Relaxed structures: Pmmn Cu3Al(001) on P63/mmc Pr(0001)

4 cells of Cu3Al(001) on 7 of Pr(0001), with [2-10] along [5-4-10]; the film is strained by +2.3% and −3.2% in the plane and +0.8% along its normal. The learned potential PET-MAD placed the film on the substrate, for up to three pairs of terminations. DFT then relaxed up to 6 Å on each side of the interface, with the rest of the substrate held and the rest of the film rigid, and the same atoms of each slab alone.

The interface (24 Al, 72 Cu and 28 Pr atoms), relaxed in r2SCAN+rVV10:
124
Lattice="-1.8636 9.6834 0 -7.4543 -6.4556 0 0 0 35.84" pbc="T T F"
Pr -7.449 -4.309 6.549
Pr -5.586 -1.082 6.549
Pr -1.859 -1.082 6.549
Pr -7.449 2.146 6.549
Pr -3.722 2.146 6.549
Pr -5.586 5.374 6.549
Pr -1.859 5.374 6.549
Pr -5.581 -3.237 9.335
Pr -7.445 -0.009 9.335
Pr -3.718 -0.009 9.335
Pr -9.308 3.219 9.335
Pr -5.581 3.219 9.335
Pr -1.854 3.219 9.335
Pr -3.718 6.447 9.335
Pr -1.822 -1.003 12.343
Pr -7.393 -4.212 12.355
Pr -7.377 2.24 12.421
Pr -3.687 2.215 12.357
Pr -1.835 5.443 12.358
Pr -5.578 5.452 12.44
Pr -5.531 -0.997 12.481
Pr -1.838 1.196 15.19
Pr -1.817 7.69 15.202
Pr -7.473 -1.925 15.342
Pr -3.65 4.363 15.327
Pr -3.571 -2.074 15.496
Pr -5.535 1.245 15.538
Pr -7.552 4.522 15.508
Cu -3.158 0.505 17.694
Cu -7.765 2.137 17.679
Cu -1.218 2.172 17.743
Cu -5.85 3.708 17.722
Cu -5.05 -1.055 17.757
Cu -4.101 5.429 17.846
Cu -2.211 6.926 17.81
Cu -6.761 -2.788 17.856
Al -0.791 -0.286 18.285
Al -4.508 -3.534 18.437
Al -7.331 -0.272 18.361
Al -3.562 2.907 18.368
Cu -1.72 4.543 18.368
Cu -6.385 -5.167 18.483
Cu -2.654 -1.868 18.455
Cu -5.454 1.333 18.53
Al -4.041 -0.289 19.945
Cu -8.712 1.345 19.941
Cu -2.173 1.309 19.921
Al -6.851 2.947 19.93
Al -7.792 -3.51 19.983
Cu -5.914 -1.888 20.011
Cu -4.97 4.532 19.996
Al -3.108 6.162 20.002
Cu -7.321 -5.944 20.724
Cu -5.454 -4.316 20.738
Cu -3.577 -2.716 20.734
Cu -8.252 -1.086 20.718
Cu -1.715 -1.087 20.719
Cu -6.395 0.518 20.734
Cu -4.503 2.133 20.736
Cu -2.644 3.734 20.717
Cu -6.849 -2.69 22.187
Cu -4.976 -1.088 22.175
Cu -3.111 0.535 22.16
Cu -7.776 2.136 22.16
Cu -1.252 2.125 22.169
Cu -5.913 3.758 22.171
Cu -4.042 5.355 22.188
Cu -2.183 7 22.175
Cu -6.378 -5.121 22.975
Al -4.514 -3.508 22.992
Cu -2.651 -1.893 22.975
Al -7.309 -0.28 22.992
Al -0.786 -0.28 22.992
Cu -5.446 1.335 22.975
Al -3.582 2.948 22.992
Cu -1.719 4.562 22.975
Al -7.775 -3.509 24.406
Cu -5.912 -1.894 24.422
Al -4.048 -0.281 24.406
Cu -8.708 1.334 24.422
Cu -2.185 1.334 24.422
Al -6.844 2.947 24.406
Cu -4.981 4.561 24.422
Al -3.116 6.175 24.406
Cu -7.307 -5.927 25.198
Cu -5.448 -4.317 25.198
Cu -3.579 -2.699 25.198
Cu -8.243 -1.089 25.198
Cu -1.721 -1.089 25.198
Cu -6.375 0.529 25.198
Cu -4.516 2.139 25.198
Cu -2.648 3.757 25.198
Cu -6.848 -2.706 26.657
Cu -4.974 -1.083 26.658
Cu -3.121 0.522 26.657
Cu -7.77 2.145 26.658
Cu -1.247 2.145 26.658
Cu -5.916 3.75 26.657
Cu -4.042 5.373 26.658
Cu -2.189 6.977 26.657
Cu -6.377 -5.123 27.379
Al -4.513 -3.509 27.395
Cu -2.65 -1.895 27.379
Al -7.309 -0.281 27.395
Al -0.786 -0.281 27.395
Cu -5.445 1.333 27.379
Al -3.582 2.947 27.395
Cu -1.718 4.561 27.379
Cu -5.911 -1.898 28.927
Cu -8.707 1.33 28.927
Cu -2.184 1.33 28.927
Cu -4.979 4.558 28.927
Al -7.775 -3.51 29.023
Al -4.048 -0.283 29.023
Al -6.843 2.945 29.023
Al -3.116 6.173 29.023
Cu -7.312 -5.935 29.555
Cu -5.44 -4.312 29.556
Cu -3.585 -2.707 29.555
Cu -8.235 -1.085 29.556
Cu -1.713 -1.084 29.556
Cu -6.381 0.521 29.555
Cu -4.508 2.143 29.556
Cu -2.653 3.748 29.555

The strained slab of Pmmn Cu3Al(001) alone (24 Al and 72 Cu atoms), relaxed in r2SCAN+rVV10:
96
Lattice="-1.8636 9.6834 0 -7.4543 -6.4556 0 0 0 25.6" pbc="T T F"
Cu -6.836 -2.131 6.915
Cu -4.952 -0.503 6.915
Cu -3.109 1.097 6.915
Cu -7.747 2.725 6.915
Cu -1.225 2.725 6.915
Cu -5.904 4.325 6.915
Cu -4.02 5.953 6.915
Cu -2.177 7.553 6.914
Cu -6.361 -4.545 7.54
Al -4.497 -2.931 7.491
Cu -2.633 -1.317 7.539
Al -7.292 0.297 7.49
Al -0.77 0.297 7.49
Cu -5.429 1.911 7.54
Al -3.565 3.525 7.49
Cu -1.702 5.139 7.54
Al -7.757 -2.929 9.073
Cu -5.894 -1.314 9.093
Al -4.03 0.299 9.072
Cu -8.689 1.913 9.093
Cu -2.167 1.913 9.093
Al -6.826 3.527 9.072
Cu -4.962 5.141 9.093
Al -3.099 6.755 9.072
Cu -7.291 -5.349 9.835
Cu -5.429 -3.736 9.836
Cu -3.564 -2.121 9.835
Cu -8.224 -0.508 9.835
Cu -1.702 -0.508 9.835
Cu -6.359 1.107 9.835
Cu -4.497 2.72 9.835
Cu -2.632 4.335 9.835
Cu -6.825 -2.117 11.283
Cu -4.964 -0.513 11.282
Cu -3.098 1.111 11.282
Cu -7.759 2.715 11.282
Cu -1.236 2.715 11.282
Cu -5.894 4.339 11.282
Cu -4.032 5.943 11.282
Cu -2.166 7.567 11.282
Cu -6.361 -4.542 12.076
Al -4.496 -2.929 12.093
Cu -2.634 -1.314 12.076
Al -7.292 0.299 12.093
Al -0.769 0.299 12.093
Cu -5.429 1.914 12.076
Al -3.564 3.527 12.093
Cu -1.702 5.142 12.076
Al -7.758 -2.929 13.507
Cu -5.895 -1.315 13.522
Al -4.031 0.298 13.507
Cu -8.69 1.913 13.522
Cu -2.168 1.913 13.522
Al -6.826 3.526 13.507
Cu -4.963 5.141 13.522
Al -3.099 6.754 13.507
Cu -7.289 -5.347 14.299
Cu -5.431 -3.738 14.299
Cu -3.562 -2.119 14.299
Cu -8.226 -0.51 14.299
Cu -1.703 -0.51 14.299
Cu -6.357 1.108 14.299
Cu -4.499 2.718 14.299
Cu -2.63 4.336 14.299
Cu -6.83 -2.127 15.757
Cu -4.957 -0.503 15.758
Cu -3.103 1.101 15.757
Cu -7.752 2.724 15.758
Cu -1.23 2.724 15.758
Cu -5.899 4.329 15.757
Cu -4.025 5.952 15.758
Cu -2.172 7.557 15.757
Cu -6.359 -4.543 16.48
Al -4.496 -2.929 16.495
Cu -2.632 -1.316 16.48
Al -7.291 0.298 16.495
Al -0.769 0.298 16.495
Cu -5.428 1.912 16.48
Al -3.564 3.526 16.495
Cu -1.7 5.14 16.48
Cu -5.894 -1.318 18.028
Cu -8.689 1.909 18.028
Cu -2.167 1.909 18.028
Cu -4.962 5.137 18.028
Al -7.758 -2.931 18.123
Al -4.03 0.297 18.123
Al -6.826 3.525 18.123
Al -3.099 6.753 18.123
Cu -7.295 -5.356 18.655
Cu -5.422 -3.733 18.657
Cu -3.568 -2.128 18.655
Cu -8.218 -0.505 18.657
Cu -1.695 -0.505 18.657
Cu -6.363 1.1 18.655
Cu -4.49 2.723 18.657
Cu -2.636 4.328 18.655

The interface (24 Al, 72 Cu and 28 Pr atoms), relaxed in r2SCAN+rVV10:
124
Lattice="-1.8636 9.6834 0 -7.4543 -6.4556 0 0 0 36" pbc="T T F"
Pr -7.449 -4.309 6.562
Pr -5.586 -1.082 6.562
Pr -1.859 -1.082 6.562
Pr -7.449 2.146 6.562
Pr -3.722 2.146 6.562
Pr -5.586 5.374 6.562
Pr -1.859 5.374 6.562
Pr -5.581 -3.237 9.348
Pr -7.445 -0.009 9.348
Pr -3.718 -0.009 9.348
Pr -9.308 3.219 9.348
Pr -5.581 3.219 9.348
Pr -1.854 3.219 9.348
Pr -3.718 6.447 9.348
Pr -3.67 -2.244 12.333
Pr -7.438 4.202 12.257
Pr -7.442 -2.417 12.428
Pr -5.56 0.882 12.352
Pr -1.909 0.969 12.367
Pr -3.771 4.264 12.42
Pr -1.717 7.463 12.428
Pr -3.724 -0.051 15.277
Pr -5.805 2.776 15.292
Pr -3.47 6.869 15.44
Pr -7.421 -6.045 15.486
Pr -4.966 -3.582 15.482
Pr -7.298 -0.51 15.491
Pr -2.182 3.388 15.504
Cu -7.374 -3.367 17.571
Al -8.321 1.5 17.718
Al -4.564 4.698 17.671
Al -5.517 -1.713 17.841
Al -1.787 1.439 17.846
Cu -6.565 3.214 17.87
Cu -2.56 6.172 17.895
Cu -3.631 -0.165 17.998
Cu -4.141 2.3 18.323
Cu -3.161 -2.598 18.359
Cu -1.299 -0.996 18.38
Cu -5.999 0.727 18.363
Cu -6.937 -5.753 18.547
Cu -5.069 -4.144 18.517
Cu -7.805 -0.981 18.539
Cu -2.236 3.855 18.54
Cu -6.458 -2.578 19.98
Cu -2.709 0.689 20.05
Cu -7.381 2.283 19.997
Cu -0.839 2.305 19.985
Cu -5.493 3.896 19.963
Cu -3.671 5.528 19.971
Cu -1.784 7.145 20.003
Cu -4.606 -0.942 20.051
Cu -4.111 -3.355 20.732
Al -2.263 -1.744 20.718
Cu -6.906 -0.125 20.73
Cu -0.402 -0.135 20.737
Al -5.051 1.491 20.71
Cu -3.196 3.092 20.732
Al -5.964 -4.981 20.779
Al -1.336 4.721 20.779
Cu -7.381 -3.357 22.228
Al -5.525 -1.753 22.22
Cu -3.656 -0.127 22.229
Al -8.311 1.484 22.212
Al -1.783 1.491 22.221
Cu -6.439 3.092 22.219
Al -4.586 4.714 22.195
Cu -2.731 6.333 22.223
Cu -6.916 -5.781 23.02
Cu -5.05 -4.161 23.02
Cu -3.189 -2.553 23.02
Cu -7.845 -0.934 23.02
Cu -1.323 -0.934 23.02
Cu -5.984 0.675 23.02
Cu -4.118 2.294 23.02
Cu -2.257 3.903 23.02
Cu -6.451 -2.554 24.434
Cu -4.584 -0.934 24.434
Cu -2.724 0.674 24.434
Cu -7.38 2.294 24.434
Cu -0.857 2.294 24.434
Cu -5.519 3.902 24.434
Cu -3.653 5.522 24.434
Cu -1.792 7.13 24.434
Al -5.983 -4.971 25.216
Cu -4.12 -3.358 25.214
Al -2.256 -1.743 25.216
Cu -6.915 -0.131 25.214
Cu -0.393 -0.131 25.214
Al -5.052 1.485 25.216
Cu -3.188 3.097 25.214
Al -1.325 4.712 25.216
Cu -7.381 -3.358 26.695
Al -5.518 -1.745 26.67
Cu -3.654 -0.131 26.695
Al -8.313 1.483 26.67
Al -1.79 1.483 26.67
Cu -6.45 3.097 26.695
Al -4.586 4.711 26.67
Cu -2.723 6.325 26.695
Cu -6.915 -5.78 27.422
Cu -5.05 -4.165 27.422
Cu -3.188 -2.553 27.422
Cu -7.845 -0.937 27.422
Cu -1.323 -0.937 27.422
Cu -5.983 0.675 27.422
Cu -4.118 2.291 27.422
Cu -2.256 3.903 27.422
Cu -6.443 -2.553 28.951
Cu -4.585 -0.943 28.951
Cu -2.716 0.675 28.951
Cu -7.38 2.285 28.951
Cu -0.858 2.285 28.951
Cu -5.511 3.903 28.951
Cu -3.653 5.513 28.951
Cu -1.784 7.131 28.951
Al -5.981 -4.975 29.638
Cu -4.116 -3.363 29.585
Al -2.253 -1.747 29.638
Cu -6.911 -0.135 29.585
Cu -0.388 -0.135 29.585
Al -5.049 1.48 29.638
Cu -3.184 3.093 29.585
Al -1.322 4.708 29.638

The strained slab of Pmmn Cu3Al(001) alone (24 Al and 72 Cu atoms), relaxed in r2SCAN+rVV10:
96
Lattice="-1.8636 9.6834 0 -7.4543 -6.4556 0 0 0 25.6" pbc="T T F"
Cu -7.379 -3.327 6.925
Al -5.515 -1.713 6.879
Cu -3.651 -0.099 6.925
Al -8.311 1.515 6.879
Al -1.788 1.515 6.879
Cu -6.447 3.129 6.925
Al -4.584 4.743 6.879
Cu -2.72 6.357 6.925
Cu -6.914 -5.749 7.555
Cu -5.049 -4.132 7.555
Cu -3.187 -2.521 7.555
Cu -7.844 -0.904 7.555
Cu -1.322 -0.904 7.555
Cu -5.982 0.707 7.555
Cu -4.117 2.323 7.555
Cu -2.255 3.935 7.555
Cu -6.449 -2.52 9.081
Cu -4.583 -0.902 9.081
Cu -2.722 0.708 9.081
Cu -7.378 2.325 9.081
Cu -0.856 2.325 9.081
Cu -5.518 3.936 9.081
Cu -3.651 5.553 9.081
Cu -1.791 7.163 9.081
Al -5.982 -4.939 9.843
Cu -4.119 -3.325 9.813
Al -2.255 -1.711 9.843
Cu -6.914 -0.097 9.813
Cu -0.392 -0.097 9.813
Al -5.051 1.517 9.843
Cu -3.187 3.131 9.813
Al -1.323 4.744 9.843
Cu -7.38 -3.325 11.299
Al -5.516 -1.71 11.294
Cu -3.653 -0.097 11.299
Al -8.312 1.517 11.294
Al -1.789 1.517 11.294
Cu -6.448 3.131 11.299
Al -4.585 4.745 11.294
Cu -2.721 6.359 11.299
Cu -6.916 -5.748 12.093
Cu -5.049 -4.128 12.093
Cu -3.188 -2.52 12.093
Cu -7.845 -0.901 12.093
Cu -1.322 -0.901 12.093
Cu -5.984 0.708 12.093
Cu -4.117 2.327 12.093
Cu -2.257 3.936 12.093
Cu -6.45 -2.521 13.507
Cu -4.584 -0.901 13.507
Cu -2.723 0.707 13.507
Cu -7.379 2.327 13.507
Cu -0.857 2.327 13.507
Cu -5.518 3.935 13.507
Cu -3.652 5.555 13.507
Cu -1.791 7.163 13.507
Al -5.983 -4.938 14.289
Cu -4.119 -3.325 14.287
Al -2.256 -1.71 14.289
Cu -6.914 -0.097 14.287
Cu -0.392 -0.098 14.287
Al -5.051 1.518 14.289
Cu -3.187 3.13 14.287
Al -1.324 4.745 14.289
Al -5.517 -1.712 15.743
Al -8.312 1.516 15.743
Al -1.79 1.516 15.743
Al -4.585 4.744 15.743
Cu -7.381 -3.326 15.768
Cu -3.654 -0.098 15.768
Cu -6.449 3.13 15.768
Cu -2.722 6.358 15.768
Cu -6.914 -5.747 16.495
Cu -5.049 -4.132 16.494
Cu -3.187 -2.519 16.495
Cu -7.845 -0.904 16.494
Cu -1.322 -0.904 16.494
Cu -5.982 0.708 16.495
Cu -4.117 2.323 16.494
Cu -2.255 3.936 16.495
Cu -6.442 -2.52 18.024
Cu -4.585 -0.91 18.024
Cu -2.715 0.708 18.024
Cu -7.38 2.318 18.024
Cu -0.857 2.318 18.024
Cu -5.511 3.936 18.024
Cu -3.653 5.546 18.024
Cu -1.783 7.164 18.024
Al -5.98 -4.942 18.71
Cu -4.115 -3.33 18.658
Al -2.253 -1.714 18.71
Cu -6.91 -0.102 18.658
Cu -0.388 -0.102 18.658
Al -5.048 1.513 18.71
Cu -3.183 3.126 18.658
Al -1.321 4.741 18.71
